Relaxed structures: Fm-3m Al(111) on Fm-3m ZrO2(111)

7 cells of Al(111) on 4 of ZrO2(111), with [3-1-2] along [10-1]; the film is strained by −3.5% and −3.5% in the plane and +2.8% along its normal. The learned potential PET-MAD placed the film on the substrate, for up to three pairs of terminations. DFT then relaxed up to 6 Å on each side of the interface, with the rest of the substrate held and the rest of the film rigid, and the same atoms of each slab alone.

The interface (Al42O56Zr28), relaxed in r2SCAN+rVV10:
126
Lattice="7.1852 0 0 -3.5926 6.2226 0 0 0 48" pbc="T T F"
O 0.003 2.074 7.261
O 3.596 2.074 7.261
O -1.793 5.186 7.261
O 1.799 5.186 7.261
Zr 1.795 3.103 8.056
Zr 5.387 3.103 8.056
Zr -0.002 6.214 8.056
Zr 3.591 6.214 8.056
O 1.798 1.035 8.796
O 5.391 1.035 8.796
O 0.002 4.146 8.796
O 3.595 4.146 8.796
O -1.796 3.109 10.203
O 1.797 3.109 10.203
O -3.592 6.221 10.203
O 0.001 6.221 10.203
Zr 1.792 1.035 10.949
Zr 5.385 1.035 10.949
Zr -0.005 4.146 10.949
Zr 3.588 4.146 10.949
O 0.001 2.072 11.678
O 3.593 2.072 11.678
O -1.796 5.184 11.678
O 1.797 5.184 11.678
O 1.796 1.037 13.148
O 5.389 1.037 13.148
O 0 4.148 13.148
O 3.593 4.148 13.148
Zr 0 2.074 13.881
Zr 3.593 2.074 13.881
Zr -1.796 5.186 13.881
Zr 1.796 5.186 13.881
O 0 0 14.614
O 3.593 0 14.614
O -1.796 3.111 14.614
O 1.796 3.111 14.614
O 0 2.074 16.081
O 3.593 2.074 16.081
O -1.796 5.186 16.081
O 1.796 5.186 16.081
Zr 0 0 16.814
Zr 3.593 0 16.814
Zr -1.796 3.111 16.814
Zr 1.796 3.111 16.814
O 1.796 1.037 17.548
O 5.389 1.037 17.548
O 0 4.148 17.548
O 3.593 4.148 17.548
O 0 0 19.014
O 3.593 0 19.014
O -1.796 3.111 19.014
O 1.796 3.111 19.014
Zr 1.796 1.037 19.748
Zr 5.389 1.037 19.748
Zr 0 4.148 19.748
Zr 3.593 4.148 19.748
O 0 2.074 20.481
O 3.593 2.074 20.481
O -1.796 5.186 20.481
O 1.796 5.186 20.481
O 0 4.149 21.858
O 1.903 1.102 21.997
O 5.28 1.099 21.998
O 3.592 4.023 21.998
Zr 0.005 2.059 22.694
Zr 3.592 2.074 22.661
Zr -1.814 5.19 22.693
Zr 1.807 5.199 22.695
O 0 0.001 23.005
O -1.631 3.197 23.524
O 1.639 3.214 23.528
O -0.012 6.037 23.525
O 3.593 2.076 24.737
O 0.037 1.782 25.004
O -2.072 5.295 25.006
O 2.027 5.375 25.004
Zr 1.759 3.072 25.593
Zr -1.813 3.162 25.588
Zr 0.05 6.212 25.591
O 0 4.149 25.977
Zr 7.184 0.001 26.088
O 2.122 1.088 26.612
O 5.179 1.301 26.618
O 3.468 3.845 26.613
Al 2.465 0.899 28.459
Al 5.169 1.697 28.462
Al 3.129 3.637 28.459
Al 0.535 2.702 28.932
Al -1.535 4.411 28.942
Al 0.979 5.349 28.945
Al 7.18 0 29.026
Al 3.599 2.064 31.038
Al 5.63 0.312 31.235
Al 1.058 1.184 31.221
Al -1.034 2.938 31.234
Al 1.566 3.847 31.234
Al 4.106 4.709 31.226
Al -0.523 5.641 31.238
Al 4.115 0.573 33.576
Al -0.504 1.462 33.576
Al 2.062 2.351 33.576
Al 4.628 3.24 33.576
Al 0.009 4.129 33.576
Al 2.575 5.018 33.576
Al -2.044 5.907 33.576
Al 2.575 0.87 35.937
Al 5.141 1.759 35.937
Al 0.522 2.647 35.937
Al 3.088 3.537 35.937
Al -1.531 4.425 35.937
Al 1.035 5.314 35.937
Al 3.602 6.203 35.937
Al 5.66 0.278 38.3
Al 1.041 1.167 38.3
Al 3.607 2.056 38.3
Al -1.012 2.945 38.3
Al 1.555 3.833 38.3
Al 4.121 4.722 38.3
Al -0.498 5.611 38.3
Al 4.123 0.57 40.675
Al -0.496 1.459 40.675
Al 2.07 2.348 40.675
Al 4.636 3.237 40.675
Al 0.017 4.126 40.675
Al 2.583 5.015 40.675
Al -2.036 5.904 40.675

The strained slab of Fm-3m Al(111) alone (Al42), relaxed in r2SCAN+rVV10:
42
Lattice="7.1852 0 0 -3.5926 6.2226 0 0 0 25.6" pbc="T T F"
Al 7.182 0.001 6.889
Al 2.563 0.891 6.888
Al 5.13 1.779 6.887
Al 0.511 2.667 6.885
Al 3.076 3.557 6.89
Al -1.543 4.447 6.886
Al 1.024 5.335 6.886
Al 5.649 0.306 9.255
Al 1.03 1.195 9.255
Al 3.596 2.082 9.256
Al -1.024 2.973 9.255
Al 1.543 3.862 9.255
Al 4.109 4.75 9.257
Al -0.51 5.638 9.255
Al 4.104 0.605 11.617
Al -0.515 1.494 11.617
Al 2.051 2.383 11.617
Al 4.618 3.272 11.617
Al -0.001 4.161 11.617
Al 2.565 5.05 11.617
Al -2.054 5.939 11.617
Al -0.001 0.013 13.977
Al 2.565 0.901 13.977
Al 5.131 1.79 13.977
Al 0.512 2.679 13.977
Al 3.078 3.568 13.977
Al -1.541 4.457 13.977
Al 1.025 5.346 13.977
Al 5.65 0.309 16.341
Al 1.031 1.198 16.341
Al 3.597 2.087 16.341
Al -1.022 2.976 16.341
Al 1.544 3.865 16.341
Al 4.11 4.754 16.341
Al -0.509 5.643 16.341
Al 4.112 0.602 18.715
Al -0.506 1.491 18.715
Al 2.06 2.38 18.715
Al 4.626 3.269 18.715
Al 0.007 4.158 18.715
Al 2.573 5.047 18.715
Al -2.046 5.936 18.715
